Relaxed surfaces of SiSe (Pnma)

Miller indices refer to the conventional cell with roughly a = 10.8 Å, b = 3.6 Å, c = 4.5 Å. A slab's termination, or an adsorbate's site, needn't be the most stable one. Unless it was free, the lattice is the bulk crystal's, which may come from another functional.

A (101) slab (20 Se and 20 Si atoms), relaxed in r2SCAN+rVV10 with the first 16 atoms held:
40
Lattice="3.6031 0 0 0 11.4797 0 0 0 34.2518" pbc="T T F"
Si 0.901 8.15 13.001
Si 0.901 2.758 13.791
Se 0.901 0.272 14.137
Se 0.901 6.216 14.601
Se 2.702 3.105 15.417
Se 2.702 9.049 15.881
Si 2.702 6.563 16.227
Si 2.702 1.17 17.017
Si 0.901 10.014 17.235
Si 0.901 4.622 18.024
Se 0.901 2.136 18.371
Se 0.901 8.08 18.834
Se 2.702 4.969 19.651
Se 2.702 10.913 20.114
Si 2.702 8.427 20.461
Si 2.702 3.035 21.251
Se 2.702 0.638 6.373
Se 2.702 4.199 7.305
Si 2.702 10.12 7.613
Si 2.702 1.961 8.191
Si 0.901 5.583 8.284
Se 0.901 10.579 9.284
Si 0.901 1.453 9.615
Se 0.901 4.343 10.374
Se 2.702 1.515 11.424
Se 2.702 7.247 11.584
Si 2.702 4.787 12.003
Si 2.702 10.91 12.694
Si 0.901 0.274 21.558
Si 0.901 6.398 22.249
Se 0.901 3.938 22.668
Se 0.901 9.67 22.828
Se 2.702 6.842 23.878
Si 2.702 9.732 24.637
Se 2.702 0.606 24.968
Si 2.702 5.602 25.968
Si 0.901 9.224 26.061
Si 0.901 1.065 26.639
Se 0.901 6.986 26.947
Se 0.901 10.546 27.879
